Trigonal FeCu2Al4 from first principles

The starting structure is a guess, made by putting other elements into another crystal's structure, and relaxing or resizing it with learned potentials.

The geometry is from r2SCAN (VASP, 500 eV cutoff) under symmetry constraints. Values from PBEsol (GPAW) and the machine-learned potential SevenNet-0 follow a separate relaxation.

Computing times, on virtual CPUs of a shared Intel Xeon server
Method | k-points | One run
r2SCAN (VASP) | 10×10×10 | not given
r2SCAN (GPAW) | 10×10×10 | 4 min on 8 CPUs
PBEsol (GPAW) | 10×10×10 | 1.7 min on 6 CPUs
rMS-RPBEl (VASP) | 10×10×10 | not given
SevenNet-0 | n/a | under 1 s on 1 CPU
PBEsol+DMFT (w2dynamics) | 10×10×10 | not given
One run is the wall time to compute the 7-atom cell from scratch, at fixed geometry with those k-points, plus any analysis of its bands, orbitals and charges, which differs between methods. DMFT's k-points and times are for primitive cells, which can have fewer atoms, and one run covers its bands and all the iterations of its loop.

The properties listed below are for a state with no moment on Fe. The density of states is a broadened average over interpolated bands, and can be 20% or more from the value at the Fermi level itself.

data_FeCu2Al4
_symmetry_space_group_name_H-M 'R-3m'
_symmetry_Int_Tables_number 166
_cell_length_a 4.08
_cell_length_b 4.08
_cell_length_c 19.737
_cell_angle_alpha 90
_cell_angle_beta 90
_cell_angle_gamma 120
loop_
_atom_site_label
_atom_site_fract_x
_atom_site_fract_y
_atom_site_fract_z
Al1 0 0 0.1268
Al2 0 0 0.3742
Fe1 0 0 0
Cu1 0 0 0.2512

Property | r2SCAN | PBEsol | SevenNet-0
Formation energy (eV/atom) | −0.239 | −0.283 | −0.282
Volume per atom (Å³) | 13.55 | 13.63 | 13.85
Bulk modulus (GPa) | n/a | n/a | 127
Density of states at E_F (states/eV per atom) | 0.32 | 0.35 | n/a

It has no band gap in r2SCAN, and the states at the Fermi level are mainly Fe d. The force field EAM has no result, as it relaxes the crystal to another structure. Dynamical mean-field theory (PBEsol+DMFT in w2dynamics; U = 6.6 eV and J = 0.82 eV on Fe d) describes the paramagnet at 600 K. Such results depend on U and J. The paramagnet is a Fermi liquid. It has a mass enhancement of 1.4 and no large unscreened d moment.

At 0 K, SevenNet-0 finds no imaginary vibration in a supercell of 28 atoms.